Relaxed crystal structures

BaWF6 (C2/m), relaxed in r2SCAN+U:
{"group": "C2/m", "cell": {"a": 6.744, "b": 7.62, "c": 4.789, "beta": 101.03}, "sites": [["Ba", "2a", 0, 0, 0], ["W", "2d", 0, 0.5, 0.5], ["F", "4i", 0.2111, 0, 0.5642], ["F", "8j", 0.1077, 0.3231, 0.7836]]}

WF4 (Fmmm), relaxed in r2SCAN+U:
{"group": "Fmmm", "cell": {"a": 5.626, "b": 5.835, "c": 7.888}, "sites": [["W", "4a", 0, 0, 0], ["F", "8e", 0.25, 0.25, 0], ["F", "8i", 0, 0, 0.2408]]}

WF3 (R-3c), relaxed in r2SCAN+U:
{"group": "R-3c", "cell": {"a": 5.129, "c": 15.033}, "sites": [["W", "6b", 0, 0, 0], ["F", "18e", 0.6439, 0, 0.25]]}

WF3 (Pm-3m), relaxed in r2SCAN+U:
{"group": "Pm-3m", "cell": {"a": 4.131}, "sites": [["W", "1a", 0, 0, 0], ["F", "3d", 0.5, 0, 0]]}

LiWF4 (Cmmm), relaxed in r2SCAN+U:
{"group": "Cmmm", "cell": {"a": 6.652, "b": 6.564, "c": 3.324}, "sites": [["W", "2a", 0, 0, 0], ["Li", "2c", 0.5, 0, 0.5], ["F", "4g", 0.3076, 0, 0], ["F", "4j", 0, 0.1949, 0.5]]}

WF3 (R32), relaxed in r2SCAN+U:
{"group": "R32", "cell": {"a": 4.902, "c": 16.922}, "sites": [["W", "6c", 0, 0, 0.088], ["F", "9d", 0.2988, 0, 0], ["F", "9e", 0.6505, 0, 0.5]]}

WMoF6 (P4/mmm), relaxed in r2SCAN+U:
{"group": "P4/mmm", "cell": {"a": 5.827, "c": 4.121}, "sites": [["W", "1a", 0, 0, 0], ["Mo", "1c", 0.5, 0.5, 0], ["F", "4j", 0.2506, 0.2506, 0], ["F", "1b", 0, 0, 0.5], ["F", "1d", 0.5, 0.5, 0.5]]}

AlWF6 (P-1), relaxed in r2SCAN+U:
{"group": "P-1", "cell": {"a": 5.054, "b": 5.746, "c": 7.477, "alpha": 101.07, "beta": 100.52, "gamma": 106.55}, "sites": [["Al", "1a", 0, 0, 0], ["Al", "1c", 0, 0.5, 0], ["W", "2i", 0.4995, 0.2283, 0.4998], ["F", "2i", 0.1953, 0.7824, 0.9353], ["F", "2i", 0.1983, 0.2846, 0.9381], ["F", "2i", 0.2318, 0.6191, 0.2326], ["F", "2i", 0.2345, 0.1135, 0.2313], ["F", "2i", 0.2391, 0.9585, 0.5978], ["F", "2i", 0.2759, 0.4645, 0.5811]]}

AlWF6 (C2/m), relaxed in r2SCAN+U:
{"group": "C2/m", "cell": {"a": 9.47, "b": 3.035, "c": 7.687, "beta": 114.82}, "sites": [["Al", "2a", 0, 0, 0], ["W", "2c", 0, 0, 0.5], ["F", "4i", 0.0075, 0, 0.7735], ["F", "4i", 0.3383, 0, 0.4203], ["F", "4i", 0.367, 0, 0.9264]]}
